Relaxed surfaces of Ti4SiN3 (P63/mmc)

Miller indices refer to the conventional cell with roughly a = 3.0 Å, c = 22.6 Å. A slab's termination, or an adsorbate's site, needn't be the most stable one. Unless it was free, the lattice is the bulk crystal's, which may come from another functional.

A (0001) slab with Si2 beyond the crystal's formula (N12Si6Ti16), relaxed in r2SCAN:
34
Lattice="2.9899 0 0 0 5.1787 0 0 0 37.2048" pbc="T T F"
Si 1.495 3.968 7.221
Si 0 2.008 7.332
Ti 0 0.005 9.249
Ti 1.495 2.594 9.467
N 1.495 0.838 10.483
N 0 3.482 10.532
Ti 0 1.713 11.739
Ti 1.495 4.346 11.718
N 0 0.004 12.973
N 1.495 2.595 12.973
Ti 1.495 0.867 14.213
Ti 0 3.455 14.215
N 0 1.733 15.418
N 1.495 4.316 15.417
Ti 0 0.005 16.578
Ti 1.495 2.594 16.59
Si 1.495 0.858 18.602
Si 0 3.464 18.602
Ti 0 0.005 20.627
Ti 1.495 2.594 20.615
N 0 1.733 21.787
N 1.495 4.316 21.787
Ti 1.495 0.867 22.992
Ti 0 3.455 22.99
N 0 0.004 24.232
N 1.495 2.595 24.232
Ti 0 1.713 25.466
Ti 1.495 4.346 25.487
N 1.495 0.838 26.722
N 0 3.482 26.673
Ti 1.495 2.594 27.737
Ti 0 0.005 27.956
Si 0 2.008 29.873
Si 1.495 3.968 29.984

A (0001) slab with N2Ti2 beyond the crystal's formula (N14Si4Ti18), relaxed in r2SCAN:
36
Lattice="2.9899 0 0 0 5.1787 0 0 0 39.6904" pbc="T T F"
Ti 1.495 1.028 7.645
N 0 0.104 8.557
N 1.495 2.552 8.685
Ti 1.495 4.312 9.728
Ti 0 1.781 9.921
N 0 3.487 11.036
N 1.495 0.861 11.056
Ti 1.495 2.597 12.211
Ti 0 5.175 12.211
Si 0 1.752 14.222
Si 1.495 4.304 14.223
Ti 0 0 16.23
Ti 1.495 2.589 16.24
N 1.495 0.862 17.396
N 0 3.455 17.399
Ti 0 1.723 18.603
Ti 1.495 4.317 18.604
N 0 0 19.845
N 1.495 2.589 19.845
Ti 1.495 0.862 21.087
Ti 0 3.455 21.087
N 0 1.724 22.292
N 1.495 4.317 22.295
Ti 0 0 23.46
Ti 1.495 2.589 23.45
Si 1.495 0.875 25.467
Si 0 3.426 25.469
Ti 0 0.003 27.48
Ti 1.495 2.582 27.479
N 1.495 4.318 28.635
N 0 1.692 28.654
Ti 0 3.398 29.77
Ti 1.495 0.866 29.963
N 1.495 2.626 31.005
N 0 5.075 31.134
Ti 1.495 4.151 32.045

A (0001) slab with N6Ti6 beyond the crystal's formula (N18Si4Ti22), relaxed in r2SCAN:
44
Lattice="2.9899 0 0 0 5.1787 0 0 0 44.4229" pbc="T T F"
Ti 0 0.128 7.562
N 1.495 4.376 8.459
N 0 1.671 8.585
Ti 0 3.422 9.624
Ti 1.495 0.905 9.796
N 1.495 2.604 10.948
N 0 5.159 10.968
Ti 0 1.721 12.181
Ti 1.495 4.294 12.168
N 1.495 0.856 13.394
N 0 3.452 13.399
Ti 0 0.006 14.581
Ti 1.495 2.593 14.564
Si 0 1.735 16.58
Si 1.495 4.306 16.58
Ti 0 0 18.6
Ti 1.495 2.59 18.608
N 1.495 0.862 19.762
N 0 3.453 19.763
Ti 0 1.726 20.966
Ti 1.495 4.316 20.966
N 0 0 22.211
N 1.495 2.589 22.211
Ti 1.495 0.863 23.457
Ti 0 3.452 23.457
N 0 1.725 24.659
N 1.495 4.317 24.661
Ti 0 0 25.823
Ti 1.495 2.589 25.815
Si 1.495 0.873 27.843
Si 0 3.444 27.843
Ti 0 5.172 29.842
Ti 1.495 2.586 29.859
N 0 1.726 31.024
N 1.495 4.323 31.029
Ti 0 3.458 32.242
Ti 1.495 0.885 32.255
N 0 0.02 33.455
N 1.495 2.575 33.475
Ti 1.495 4.274 34.627
Ti 0 1.757 34.799
N 0 3.508 35.838
N 1.495 0.802 35.964
Ti 0 5.051 36.861
